Relaxed point defects in KInO2 (Pna21)

Each is one defect in a periodic cell, named by the atoms that it adds and removes. Nearby atoms may have rearranged, and its site needn't be the most stable one. Unless it was free, the lattice is the bulk crystal's, which may come from another functional.

In in place of one O atom (In17K16O31, charge +4, atomic moments summing to 0.7 μB), loosely relaxed in r2SCAN:
64
Lattice="0 0 11.233 -11.2938 0 0 -5.6469 -8.9307 5.6165" pbc="T T T"
In -10.027 -0.541 1.281
O -8.123 -1.304 2.055
O -10.705 -2.426 2.221
O -5.25 -2.879 2.411
In -8.734 -3.239 2.632
In -5.967 -1.004 2.592
O -2.476 -1.457 2.799
In -3.283 -3.371 2.93
In -11.887 -1.146 3.414
O -6.032 -0.617 4.619
O -8.708 -3.637 4.65
O -12.148 -6.218 4.934
O -3.047 -3.83 4.938
O -6.182 -5.826 5.035
O -8.941 -7.358 5.183
In -10.954 -7.807 5.406
In -8.218 -5.477 5.433
K -5.761 -3.218 5.379
O -11.516 -0.799 5.385
K -8.538 -1.131 5.517
K -11.36 -3.617 5.615
In -13.983 -5.707 5.712
K -3.087 -1.176 5.662
O -15.012 -7.644 5.846
O -11.245 -8.104 7.444
O -8.276 -5.176 7.48
O -13.863 -5.233 7.702
O -4.981 -3.029 7.928
O -7.746 -1.514 8.003
K -5.598 -5.637 8.091
O -10.623 -2.994 8.092
K -8.675 -7.74 8.153
O -2.211 -1.48 8.235
K -11.181 -5.583 8.292
In -8.573 -3.351 8.33
In -5.696 -1.158 8.268
In -3.008 -3.376 8.439
In -11.496 -1.232 8.418
K -13.644 -7.58 8.745
O -5.402 -0.787 10.296
O -8.49 -3.69 10.38
O -2.901 -3.695 10.481
K -7.925 -1.099 10.589
O -11.154 -0.751 10.649
O -9.092 -7.421 10.772
O -12.005 -6 10.821
O -6.256 -6.041 10.948
K -11.259 -3.475 10.92
K -5.562 -3.393 10.919
In -11.102 -7.799 11.137
In -8.286 -5.581 11.115
O -14.745 -7.446 11.16
K -2.763 -1.14 11.152
In -13.971 -5.534 11.301
In -5.422 -7.773 11.562
O -8.594 -5.119 13.138
O -11.146 -8.193 13.165
O -14.172 -5.17 13.326
K -5.88 -5.329 13.622
O -5.5 -8.105 13.75
K -11.362 -5.502 13.734
K -8.579 -7.772 13.786
K -13.825 -7.747 13.831
In -5.484 -7.638 15.882

In in place of one K atom (In17K15O32, charge +2), loosely relaxed in r2SCAN:
64
Lattice="0 0 11.233 -11.2938 0 0 -5.6469 -8.9307 5.6165" pbc="T T T"
O -10.736 -2.987 2.388
O -5.193 -2.81 2.38
O -2.241 -1.502 2.364
In -3.167 -3.328 2.644
O -8.184 -1.223 2.593
In -8.74 -3.288 2.788
In -11.521 -1.16 2.779
In -6.095 -1.025 2.768
O -3.039 -3.762 4.697
O -8.479 -3.693 4.812
O -11.404 -0.778 4.804
O -5.693 -0.682 4.755
O -11.942 -5.927 5.078
O -6.209 -6.037 5.285
K -11.2 -3.367 5.402
K -5.666 -3.322 5.383
K -2.809 -1.151 5.384
In -11.223 -7.767 5.548
O -9.171 -7.416 5.453
K -8.449 -1.056 5.506
In -5.357 -7.838 5.627
In -8.242 -5.584 5.587
In -13.888 -5.515 5.596
O -14.555 -7.493 5.741
O -12.052 -8.037 7.556
O -8.391 -5.238 7.627
O -16.44 -8.25 7.7
O -14.059 -5.387 7.687
In -14.255 -7.803 7.979
O -10.714 -2.968 8.044
O -5.021 -2.965 8.024
O -2.186 -1.517 8
O -7.888 -1.499 8.114
K -5.716 -5.553 8.232
K -8.629 -7.836 8.26
K -11.281 -5.55 8.312
In -11.454 -1.075 8.267
In -8.698 -3.36 8.379
In -3.016 -3.365 8.356
In -5.868 -1.146 8.417
O -14.686 -7.368 10.111
O -11.319 -0.677 10.334
O -8.526 -3.744 10.417
O -2.84 -3.708 10.377
O -5.743 -0.742 10.477
O -9.002 -7.42 10.903
O -11.878 -5.99 10.922
O -6.147 -5.971 10.877
K -2.781 -1.09 10.942
In -5.329 -7.818 11.027
In -13.907 -5.625 11.043
K -5.562 -3.366 10.998
K -11.282 -3.319 10.974
K -8.453 -1.217 11.012
In -8.174 -5.577 11.221
In -11.01 -7.804 11.26
O -5.206 -8.215 13.072
O -14.252 -5.23 13.072
O -11.225 -8.188 13.292
O -8.336 -5.145 13.258
K -11.401 -5.524 13.718
K -5.685 -5.593 13.796
K -8.55 -7.795 13.911
K -14.023 -7.77 14.059

In in place of one K atom (In17K15O32, charge +1, atomic moments summing to 0.7 μB), loosely relaxed in r2SCAN:
64
Lattice="0 0 11.233 -11.2938 0 0 -5.6469 -8.9307 5.6165" pbc="T T T"
O -10.735 -2.992 2.397
O -5.199 -2.838 2.387
O -2.239 -1.502 2.362
O -8.173 -1.237 2.591
In -3.168 -3.328 2.656
In -8.729 -3.291 2.787
In -11.516 -1.155 2.777
In -6.078 -1.029 2.766
O -3.028 -3.748 4.709
O -8.489 -3.691 4.821
O -11.416 -0.779 4.811
O -5.695 -0.701 4.77
O -11.928 -5.927 5.077
O -6.213 -6.03 5.272
O -9.156 -7.425 5.446
K -11.206 -3.366 5.398
K -5.664 -3.331 5.38
K -2.814 -1.146 5.385
K -8.449 -1.053 5.489
In -11.212 -7.773 5.563
In -5.356 -7.835 5.625
In -8.243 -5.587 5.583
In -13.882 -5.521 5.593
O -14.556 -7.498 5.716
O -12.01 -8.04 7.558
O -8.389 -5.238 7.63
O -16.464 -8.236 7.702
O -14.057 -5.379 7.685
In -14.244 -7.8 7.991
O -10.72 -2.969 8.04
O -5.027 -2.967 8.02
O -2.199 -1.5 8.003
O -7.895 -1.496 8.105
K -5.707 -5.552 8.231
K -8.598 -7.838 8.253
K -11.288 -5.554 8.311
In -3.014 -3.363 8.347
In -11.463 -1.075 8.272
In -8.703 -3.359 8.375
In -5.87 -1.141 8.401
O -14.692 -7.367 10.151
O -11.322 -0.685 10.337
O -8.537 -3.739 10.416
O -2.838 -3.699 10.376
O -5.736 -0.745 10.457
O -9.013 -7.421 10.895
O -11.867 -5.971 10.925
O -6.164 -5.97 10.874
K -2.783 -1.091 10.947
In -5.327 -7.816 11.034
In -13.906 -5.62 11.048
K -5.559 -3.365 10.998
K -11.285 -3.312 10.983
K -8.44 -1.211 11.02
In -11.027 -7.805 11.241
In -8.187 -5.577 11.221
O -5.221 -8.211 13.084
O -14.24 -5.23 13.082
O -11.228 -8.181 13.279
O -8.348 -5.161 13.262
K -11.407 -5.525 13.72
K -5.686 -5.597 13.794
K -8.563 -7.796 13.91
K -14.027 -7.77 14.051
